Relaxed structures from a DFT study of these cases:
- Nb (Im-3m)
- pseudomorphic Nb on Re(0001)

They can include metastable forms and reference structures, such as a clean host or a free molecule. Learned potentials proposed many of the starting structures, and made any amorphous part.

Whole layers (NbRe8), relaxed in r2SCAN+rVV10 with the first 2 atoms held:
9
Lattice="2.7515 0 0 1.3758 2.3829 0 0 0 37.6" pbc="T T F"
Re 0 0 2
Re 2.752 1.589 4.226
Re 0 0 6.493
Re 2.752 1.588 8.671
Re 1.377 2.382 10.956
Re 2.752 1.588 13.123
Re 1.376 2.382 15.422
Re 2.752 1.588 17.549
Nb 1.376 2.383 20.009

Whole layers (NbRe8), relaxed in r2SCAN+rVV10 with the first 2 atoms held:
9
Lattice="2.7515 0 0 1.3758 2.3829 0 0 0 37.6" pbc="T T F"
Re 0 0 2
Re 2.752 1.589 4.226
Re 0 0 6.49
Re 2.752 1.589 8.672
Re 2.752 0.001 10.952
Re 2.752 1.59 13.124
Re 2.751 0.001 15.422
Re 2.752 1.59 17.564
Nb 1.376 0.795 20

Whole layers (NbRe8), relaxed in PBEsol with the first 2 atoms held:
9
Lattice="2.7509 0 0 1.3755 2.3824 0 0 0 37.5917" pbc="T T F"
Re 0 0 2
Re 2.751 1.588 4.225
Re 0 0 6.482
Re 2.751 1.588 8.66
Re 0 0 10.932
Re 2.751 1.588 13.101
Re 0 0 15.385
Re 2.751 1.588 17.515
Nb 1.376 2.382 19.953

Whole layers (NbRe8), relaxed in rev-vdW-DF2 with the first 2 atoms held:
9
Lattice="2.7676 0 0 1.3838 2.3968 0 0 0 37.82" pbc="T T F"
Re 0 0 2.012
Re 2.768 1.598 4.251
Re 0 0 6.522
Re 2.768 1.598 8.709
Re 0 0 10.996
Re 2.768 1.598 13.175
Re 0 0 15.474
Re 2.767 1.598 17.615
Nb 2.767 0 20.071

Whole layers (NbRe8), relaxed in RPBE with the first 2 atoms held:
9
Lattice="2.7849 0 0 1.3924 2.4118 0 0 0 38.0565" pbc="T T F"
Re 0 0 2.024
Re 2.785 1.608 4.278
Re 2.784 0 6.565
Re 2.784 1.609 8.769
Re 2.784 0.001 11.075
Re 2.783 1.609 13.269
Re 2.783 0.001 15.59
Re 2.783 1.609 17.741
Nb 2.783 0.002 20.22

Whole layers (Nb2Re8), relaxed in r2SCAN+rVV10 with the first 2 atoms held:
10
Lattice="2.7515 0 0 1.3758 2.3829 0 0 0 37.6" pbc="T T F"
Re 0 0 2
Re 2.752 1.589 4.226
Re 2.75 0.003 6.491
Re 2.749 1.592 8.67
Re 2.744 0.007 10.952
Re 2.746 1.595 13.124
Re 2.749 0.004 15.414
Re 2.764 1.583 17.559
Nb 1.907 0.485 19.983
Nb 2.606 1.67 22.51

Whole layers (Nb2Re8), relaxed in r2SCAN+rVV10 with the first 2 atoms held:
10
Lattice="2.7515 0 0 1.3758 2.3829 0 0 0 37.6" pbc="T T F"
Re 0 0 2
Re 2.752 1.589 4.226
Re 1.376 2.382 6.492
Re 2.752 1.587 8.671
Re 1.377 2.381 10.953
Re 2.752 1.587 13.124
Re 1.377 2.38 15.418
Re 2.752 1.586 17.56
Nb 1.376 2.38 20.048
Nb 2.751 1.586 22.676

Whole layers (Nb2Re8), relaxed in PBEsol with the first 2 atoms held:
10
Lattice="2.7509 0 0 1.3755 2.3824 0 0 0 37.5917" pbc="T T F"
Re 0 0 2
Re 2.751 1.588 4.225
Re 1.377 2.381 6.481
Re 2.752 1.587 8.661
Re 1.378 2.379 10.931
Re 2.754 1.584 13.103
Re 1.383 2.375 15.387
Re 2.759 1.581 17.53
Nb 1.387 0.782 19.969
Nb 2.116 1.949 22.484

Whole layers (Nb2Re8), relaxed in rev-vdW-DF2 with the first 2 atoms held:
10
Lattice="2.7676 0 0 1.3838 2.3968 0 0 0 37.82" pbc="T T F"
Re 0 0 2.012
Re 2.768 1.598 4.251
Re 2.767 0.001 6.521
Re 2.766 1.6 8.709
Re 2.767 0.002 10.995
Re 2.766 1.601 13.175
Re 0.002 0.002 15.474
Re 2.769 1.601 17.628
Nb 1.376 0.814 20.082
Nb 2.111 1.99 22.613

Whole layers (Nb2Re8), relaxed in RPBE with the first 2 atoms held:
10
Lattice="2.7849 0 0 1.3924 2.4118 0 0 0 38.0565" pbc="T T F"
Re 0 0 2.024
Re 2.785 1.608 4.278
Re 0.001 0.001 6.565
Re 2.786 1.609 8.769
Re 0.002 0.001 11.075
Re 2.787 1.609 13.27
Re 1.4 2.41 15.591
Re 2.793 1.606 17.758
Nb 1.407 0.808 20.238
Nb 2.141 1.995 22.798

Whole layers (Nb2Re8), relaxed in r2SCAN+rVV10 with the first 2 atoms held:
10
Lattice="2.7515 0 0 1.3758 2.3829 0 0 0 37.6" pbc="T T F"
Re 0 0 2
Re 2.752 1.589 4.226
Re 1.377 2.383 6.492
Re 2.752 1.589 8.671
Re 1.377 2.382 10.954
Re 2.753 1.588 13.123
Re 1.383 2.379 15.421
Re 2.758 1.585 17.564
Nb 1.404 0.783 20.018
Nb 2.128 1.954 22.559

Whole layers (Nb3Re8), relaxed in r2SCAN+rVV10 with the first 2 atoms held:
11
Lattice="2.7515 0 0 1.3758 2.3829 0 0 0 37.6" pbc="T T F"
Re 0 0 2
Re 2.752 1.589 4.226
Re 4.126 2.381 6.49
Re 2.749 1.586 8.671
Re 4.119 2.381 10.95
Re 2.745 1.585 13.126
Re 1.373 2.374 15.411
Re 2.766 1.569 17.562
Nb 1.986 0.426 19.982
Nb 2.67 1.615 22.554
Nb 1.991 0.416 25.078

Whole layers (Nb3Re8), relaxed in PBEsol with the first 2 atoms held:
11
Lattice="2.7509 0 0 1.3755 2.3824 0 0 0 37.5917" pbc="T T F"
Re 0 0 2
Re 2.751 1.588 4.225
Re 2.749 0 6.48
Re 2.747 1.589 8.662
Re 2.743 0.002 10.928
Re 2.744 1.589 13.107
Re 4.123 2.38 15.377
Re 2.763 1.577 17.53
Nb 1.995 0.436 19.937
Nb 2.686 1.63 22.482
Nb 2.009 0.435 24.973

Whole layers (Nb3Re8), relaxed in rev-vdW-DF2 with the first 2 atoms held:
11
Lattice="2.7676 0 0 1.3838 2.3968 0 0 0 37.82" pbc="T T F"
Re 0 0 2.012
Re 2.768 1.598 4.251
Re 2.767 0 6.519
Re 2.766 1.599 8.709
Re 2.763 0.002 10.991
Re 2.765 1.599 13.177
Re 1.387 2.394 15.463
Re 2.786 1.586 17.626
Nb 2.018 0.436 20.048
Nb 2.714 1.636 22.609
Nb 2.034 0.434 25.118

Whole layers (Nb3Re8), relaxed in RPBE with the first 2 atoms held:
11
Lattice="2.7849 0 0 1.3924 2.4118 0 0 0 38.0565" pbc="T T F"
Re 0 0 2.024
Re 2.785 1.608 4.278
Re 4.176 2.411 6.563
Re 2.783 1.607 8.77
Re 2.78 0.001 11.07
Re 2.781 1.607 13.273
Re 1.394 2.408 15.579
Re 2.803 1.594 17.756
Nb 2.023 0.442 20.204
Nb 2.722 1.648 22.802
Nb 2.038 0.438 25.341

Whole layers (NbRe8), relaxed in r2SCAN+rVV10 with the first 2 atoms held:
9
Lattice="2.7515 0 0 1.3758 2.3829 0 0 0 37.6" pbc="T T F"
Re 0 0 2
Re 2.752 1.589 4.226
Re 2.751 0 6.471
Re 2.752 1.588 8.695
Re 2.746 0.003 10.914
Re 2.756 1.586 13.178
Re 1.389 2.375 15.35
Nb 2.598 1.678 17.814
Re 1.992 0.439 20.18

Whole layers (NbRe8), relaxed in r2SCAN+rVV10 with the first 2 atoms held:
9
Lattice="2.7515 0 0 1.3758 2.3829 0 0 0 37.6" pbc="T T F"
Re 0 0 2
Re 2.752 1.589 4.226
Re 1.376 2.381 6.47
Re 2.752 1.586 8.696
Re 1.376 2.376 10.914
Re 2.752 1.601 13.179
Re 1.376 2.377 15.35
Nb 2.752 1.347 17.816
Re 1.376 0.083 20.181

Whole layers (NbRe8), relaxed in r2SCAN+rVV10 with the first 2 atoms held:
9
Lattice="2.7515 0 0 1.3758 2.3829 0 0 0 37.6" pbc="T T F"
Re 0 0 2
Re 2.752 1.589 4.226
Re 1.377 2.383 6.472
Re 2.752 1.592 8.694
Re 2.749 0.002 10.916
Re 2.748 1.595 13.17
Re 1.389 2.346 15.348
Nb 2.759 2.287 17.784
Re 2.341 1.254 20.139

Whole layers (NbRe8), relaxed in PBEsol with the first 2 atoms held:
9
Lattice="2.7509 0 0 1.3755 2.3824 0 0 0 37.5917" pbc="T T F"
Re 0 0 2
Re 2.751 1.588 4.225
Re 0 0 6.465
Re 2.751 1.59 8.681
Re 2.748 0.001 10.899
Re 2.746 1.593 13.143
Re 1.387 2.356 15.319
Nb 2.755 2.236 17.743
Re 2.382 1.175 20.082

Whole layers (NbRe8), relaxed in rev-vdW-DF2 with the first 2 atoms held:
9
Lattice="2.7676 0 0 1.3838 2.3968 0 0 0 37.82" pbc="T T F"
Re 0 0 2.012
Re 2.768 1.598 4.251
Re 0 0 6.503
Re 2.768 1.6 8.73
Re 2.765 0.001 10.959
Re 2.763 1.602 13.217
Re 1.396 2.37 15.403
Nb 2.771 2.253 17.842
Re 2.416 1.189 20.196

Whole layers (NbRe8), relaxed in RPBE with the first 2 atoms held:
9
Lattice="2.7849 0 0 1.3924 2.4118 0 0 0 38.0565" pbc="T T F"
Re 0 0 2.024
Re 2.785 1.608 4.278
Re 1.393 2.411 6.546
Re 2.786 1.609 8.792
Re 4.177 2.411 11.037
Re 2.783 1.61 13.315
Re 1.407 2.38 15.516
Nb 2.792 2.27 17.979
Re 2.416 1.203 20.347
